Relaxed surfaces of SnGe2O6 (C2/c)

Miller indices refer to the conventional cell with roughly a = 10.2 Å, b = 9.2 Å, c = 5.7 Å, beta = 107.8°. A slab's termination, or an adsorbate's site, needn't be the most stable one. Unless it was free, the lattice is the bulk crystal's, which may come from another functional.

A (110) slab with CO added as an adsorbate (1 C, 16 Ge, 49 O and 8 Sn atoms), relaxed in r2SCAN with the first 36 atoms held:
74
Lattice="-3.9347 6.5346 0 -7.2752 -6.5346 0 0 0 26.7852" pbc="T T F"
O -7.986 0.768 5.726
O -2.381 0.768 5.726
O -9.209 -2.715 5.887
O -3.604 -2.715 5.887
Sn -8.849 -0.873 6.53
Sn -3.244 -0.873 6.53
Ge -7.823 2.245 6.719
Ge -2.218 2.245 6.719
O -10.595 -0.092 6.912
O -4.99 -0.092 6.912
O -5.365 -4.143 7.653
O -3.695 2.392 7.653
O -8.152 -4.358 7.837
O -6.482 2.176 7.837
Ge -6.68 -5.261 8.024
Ge -5.01 1.273 8.024
O -7.755 -0.778 8.146
O -2.15 -0.778 8.146
O -9.516 -2.388 9.596
O -3.912 -2.388 9.596
O -10.497 0.613 9.625
O -4.892 0.613 9.625
Ge -7.98 -1.578 9.659
Ge -2.375 -1.578 9.659
O -6.705 -2.724 9.896
O -5.034 3.81 9.896
Ge -5.188 -2.624 10.745
Ge -3.517 3.911 10.745
O -8.02 -0.354 10.963
O -2.415 -0.354 10.963
Sn -9.801 0.657 11.456
Sn -4.196 0.657 11.456
O -5.022 -4.079 11.65
O -3.352 2.456 11.65
O -5.248 -1.183 11.809
O -3.577 5.351 11.809
O -7.638 -5.335 12.458
O -5.971 1.193 12.472
O -7.799 -2.465 12.665
O -6.198 4.088 12.668
Sn -7.002 -0.649 12.837
Sn -1.405 -0.65 12.817
O -8.792 0.33 13.313
O -3.193 0.35 13.321
Ge -7.675 -3.926 13.565
Ge -6.072 2.618 13.559
O -4.562 2.699 14.43
O -6.2 -3.9 14.487
Ge -3.254 1.584 14.61
O -4.511 5.969 14.593
O -6.259 -0.566 14.662
Ge -8.848 1.486 14.676
O -7.357 2.388 14.699
O -1.726 2.41 14.67
O -9.043 0.569 16.118
O -3.383 0.782 16.138
Ge -4.501 5.352 16.208
Ge -6.334 -1.146 16.297
O -7.648 -2.302 16.509
O -3.217 4.221 16.51
O -6.004 4.48 16.518
O -4.877 -2.049 16.683
O -0.493 0.195 17.303
Ge -9.069 -2.263 17.533
O -6.456 0.156 17.454
Ge -3.421 -1.735 17.562
Sn -2.205 1.049 17.691
Sn -8.281 0.729 17.946
O -1.902 2.779 18.464
O -3.182 -0.378 18.635
O -7.35 3.329 18.642
O -9.047 -0.942 18.658
C -4.538 -3.829 18.924
O -5.513 -3.448 19.483

A (110) slab with CO added as an adsorbate (1 C, 16 Ge, 49 O and 8 Sn atoms), relaxed in r2SCAN with the first 36 atoms held:
74
Lattice="-3.9347 6.5346 0 -7.2752 -6.5346 0 0 0 26.7852" pbc="T T F"
O -7.986 0.768 5.726
O -2.381 0.768 5.726
O -9.209 -2.715 5.887
O -3.604 -2.715 5.887
Sn -8.849 -0.873 6.53
Sn -3.244 -0.873 6.53
Ge -7.823 2.245 6.719
Ge -2.218 2.245 6.719
O -10.595 -0.092 6.912
O -4.99 -0.092 6.912
O -5.365 -4.143 7.653
O -3.695 2.392 7.653
O -8.152 -4.358 7.837
O -6.482 2.176 7.837
Ge -6.68 -5.261 8.024
Ge -5.01 1.273 8.024
O -7.755 -0.778 8.146
O -2.15 -0.778 8.146
O -9.516 -2.388 9.596
O -3.912 -2.388 9.596
O -10.497 0.613 9.625
O -4.892 0.613 9.625
Ge -7.98 -1.578 9.659
Ge -2.375 -1.578 9.659
O -6.705 -2.724 9.896
O -5.034 3.81 9.896
Ge -5.188 -2.624 10.745
Ge -3.517 3.911 10.745
O -8.02 -0.354 10.963
O -2.415 -0.354 10.963
Sn -9.801 0.657 11.456
Sn -4.196 0.657 11.456
O -5.022 -4.079 11.65
O -3.352 2.456 11.65
O -5.248 -1.183 11.809
O -3.577 5.351 11.809
O -7.637 -5.345 12.463
O -5.963 1.184 12.481
O -7.858 -2.454 12.64
O -6.192 4.084 12.648
Sn -7.014 -0.656 12.833
Sn -1.405 -0.653 12.826
O -8.797 0.35 13.322
O -3.189 0.351 13.32
Ge -7.69 -3.914 13.538
Ge -6.032 2.624 13.547
O -6.173 -3.818 14.385
O -4.508 2.726 14.386
O -0.66 -0.585 14.641
Ge -8.84 1.565 14.634
Ge -3.233 1.58 14.618
O -6.346 -0.596 14.675
O -7.308 2.385 14.696
O -1.692 2.38 14.689
O -9.085 0.772 16.146
O -3.465 0.769 16.125
Ge -4.501 5.265 16.232
Ge -6.228 -1.252 16.279
O -3.062 4.314 16.437
O -4.745 -2.14 16.457
O -7.502 -2.432 16.624
O -5.86 4.194 16.552
O -6.297 0.096 17.408
O -0.592 0.082 17.371
Ge -8.987 -2.301 17.545
Ge -3.374 -2.238 17.533
Sn -2.361 0.842 17.73
Sn -8.051 0.883 17.802
O -7.551 2.741 18.362
O -1.986 2.667 18.387
O -8.841 -0.854 18.554
O -3.202 -0.779 18.557
C -5.991 -5.133 19.306
O -6.807 -5.006 20.064

A (110) slab (16 Ge, 48 O and 8 Sn atoms), relaxed in r2SCAN with the first 36 atoms held:
72
Lattice="-3.9347 6.5346 0 -7.2752 -6.5346 0 0 0 26.7852" pbc="T T F"
O -7.986 0.768 5.726
O -2.381 0.768 5.726
O -9.209 -2.715 5.887
O -3.604 -2.715 5.887
Sn -8.849 -0.873 6.53
Sn -3.244 -0.873 6.53
Ge -7.823 2.245 6.719
Ge -2.218 2.245 6.719
O -10.595 -0.092 6.912
O -4.99 -0.092 6.912
O -5.365 -4.143 7.653
O -3.695 2.392 7.653
O -8.152 -4.358 7.837
O -6.482 2.176 7.837
Ge -6.68 -5.261 8.024
Ge -5.01 1.273 8.024
O -7.755 -0.778 8.146
O -2.15 -0.778 8.146
O -9.516 -2.388 9.596
O -3.912 -2.388 9.596
O -10.497 0.613 9.625
O -4.892 0.613 9.625
Ge -7.98 -1.578 9.659
Ge -2.375 -1.578 9.659
O -6.705 -2.724 9.896
O -5.034 3.81 9.896
Ge -5.188 -2.624 10.745
Ge -3.517 3.911 10.745
O -8.02 -0.354 10.963
O -2.415 -0.354 10.963
Sn -9.801 0.657 11.456
Sn -4.196 0.657 11.456
O -5.022 -4.079 11.65
O -3.352 2.456 11.65
O -5.248 -1.183 11.809
O -3.577 5.351 11.809
O -7.633 -5.352 12.477
O -5.963 1.183 12.477
O -7.858 -2.456 12.634
O -6.188 4.079 12.634
Sn -7.014 -0.657 12.829
Sn -1.409 -0.656 12.829
O -8.795 0.354 13.322
O -3.19 0.354 13.322
Ge -7.693 -3.911 13.54
Ge -6.023 2.624 13.539
O -6.177 -3.811 14.39
O -4.507 2.724 14.389
Ge -8.836 1.577 14.627
Ge -3.231 1.578 14.627
O -6.323 -0.616 14.662
O -0.718 -0.614 14.662
O -7.3 2.39 14.688
O -1.696 2.391 14.688
O -9.061 0.779 16.139
O -3.457 0.779 16.138
Ge -6.204 -1.273 16.264
Ge -4.534 5.264 16.264
O -4.73 -2.174 16.45
O -3.06 4.364 16.449
O -7.517 -2.393 16.64
O -5.845 4.143 16.64
O -6.224 0.092 17.374
O -0.621 0.096 17.374
Ge -8.996 -2.243 17.569
Ge -3.39 -2.244 17.569
Sn -7.97 0.874 17.758
Sn -2.368 0.874 17.758
O -7.611 2.716 18.4
O -2.01 2.718 18.4
O -8.834 -0.766 18.562
O -3.23 -0.766 18.562

A (110) slab (16 Ge, 48 O and 8 Sn atoms), relaxed in HSE06+D4 with the first 36 atoms held:
72
Lattice="-3.9347 6.5346 0 -7.2752 -6.5346 0 0 0 26.7852" pbc="T T F"
O -7.986 0.768 5.726
O -2.381 0.768 5.726
O -9.209 -2.715 5.887
O -3.604 -2.715 5.887
Sn -8.849 -0.873 6.53
Sn -3.244 -0.873 6.53
Ge -7.823 2.245 6.719
Ge -2.218 2.245 6.719
O -10.595 -0.092 6.912
O -4.99 -0.092 6.912
O -5.365 -4.143 7.653
O -3.695 2.392 7.653
O -8.152 -4.358 7.837
O -6.482 2.176 7.837
Ge -6.68 -5.261 8.024
Ge -5.01 1.273 8.024
O -7.755 -0.778 8.146
O -2.15 -0.778 8.146
O -9.516 -2.388 9.596
O -3.912 -2.388 9.596
O -10.497 0.613 9.625
O -4.892 0.613 9.625
Ge -7.98 -1.578 9.659
Ge -2.375 -1.578 9.659
O -6.705 -2.724 9.896
O -5.034 3.81 9.896
Ge -5.188 -2.624 10.745
Ge -3.517 3.911 10.745
O -8.02 -0.354 10.963
O -2.415 -0.354 10.963
Sn -9.801 0.657 11.456
Sn -4.196 0.657 11.456
O -5.022 -4.079 11.65
O -3.352 2.456 11.65
O -5.248 -1.183 11.809
O -3.577 5.351 11.809
O -7.629 -5.35 12.453
O -5.958 1.184 12.453
O -7.846 -2.448 12.612
O -6.175 4.086 12.612
Sn -7.014 -0.654 12.806
Sn -1.409 -0.654 12.806
O -8.789 0.354 13.301
O -3.184 0.354 13.301
Ge -7.695 -3.907 13.503
Ge -6.025 2.628 13.503
O -6.186 -3.822 14.357
O -4.516 2.712 14.357
O -6.316 -0.61 14.621
O -0.711 -0.61 14.621
Ge -8.837 1.586 14.589
Ge -3.232 1.586 14.589
O -7.308 2.4 14.636
O -1.703 2.4 14.636
O -9.048 0.799 16.102
O -3.443 0.799 16.102
Ge -6.181 -1.268 16.213
Ge -4.511 5.267 16.213
O -4.704 -2.151 16.399
O -3.034 4.383 16.399
O -7.492 -2.381 16.589
O -5.822 4.153 16.589
O -6.215 0.098 17.315
O -0.61 0.098 17.315
Ge -8.971 -2.242 17.511
Ge -3.366 -2.242 17.511
Sn -7.949 0.875 17.699
Sn -2.344 0.875 17.699
O -7.601 2.716 18.325
O -1.996 2.716 18.325
O -8.803 -0.763 18.496
O -3.198 -0.763 18.496

A (110) slab with CO added as an adsorbate (1 C, 16 Ge, 49 O and 8 Sn atoms), relaxed in HSE06+D4 with the first 36 atoms held:
74
Lattice="-3.9347 6.5346 0 -7.2752 -6.5346 0 0 0 26.7852" pbc="T T F"
O -7.986 0.768 5.726
O -2.381 0.768 5.726
O -9.209 -2.715 5.887
O -3.604 -2.715 5.887
Sn -8.849 -0.873 6.53
Sn -3.244 -0.873 6.53
Ge -7.823 2.245 6.719
Ge -2.218 2.245 6.719
O -10.595 -0.092 6.912
O -4.99 -0.092 6.912
O -5.365 -4.143 7.653
O -3.695 2.392 7.653
O -8.152 -4.358 7.837
O -6.482 2.176 7.837
Ge -6.68 -5.261 8.024
Ge -5.01 1.273 8.024
O -7.755 -0.778 8.146
O -2.15 -0.778 8.146
O -9.516 -2.388 9.596
O -3.912 -2.388 9.596
O -10.497 0.613 9.625
O -4.892 0.613 9.625
Ge -7.98 -1.578 9.659
Ge -2.375 -1.578 9.659
O -6.705 -2.724 9.896
O -5.034 3.81 9.896
Ge -5.188 -2.624 10.745
Ge -3.517 3.911 10.745
O -8.02 -0.354 10.963
O -2.415 -0.354 10.963
Sn -9.801 0.657 11.456
Sn -4.196 0.657 11.456
O -5.022 -4.079 11.65
O -3.352 2.456 11.65
O -5.248 -1.183 11.809
O -3.577 5.351 11.809
O -7.633 -5.334 12.432
O -5.967 1.194 12.451
O -7.789 -2.457 12.646
O -6.184 4.095 12.654
Sn -7.003 -0.647 12.813
Sn -1.404 -0.647 12.795
O -8.785 0.331 13.293
O -3.186 0.35 13.299
Ge -7.674 -3.923 13.528
Ge -6.069 2.62 13.527
O -6.205 -3.911 14.448
O -4.565 2.686 14.397
O -6.263 -0.563 14.622
Ge -8.846 1.495 14.641
Ge -3.25 1.59 14.574
O -1.728 2.414 14.619
O -4.505 5.981 14.552
O -7.36 2.392 14.653
O -9.036 0.592 16.085
O -3.366 0.792 16.098
Ge -6.312 -1.161 16.243
Ge -4.48 5.353 16.154
O -3.189 4.237 16.442
O -7.628 -2.305 16.461
O -5.98 4.483 16.455
O -4.846 -2.046 16.601
O -0.489 0.185 17.254
O -6.443 0.135 17.4
Ge -9.053 -2.279 17.469
Ge -3.4 -1.759 17.494
Sn -2.192 1.028 17.641
Sn -8.255 0.703 17.891
O -1.905 2.762 18.385
O -7.321 3.295 18.548
O -9.022 -0.957 18.59
O -3.167 -0.403 18.563
C -4.5 -3.868 18.841
O -5.472 -3.474 19.387
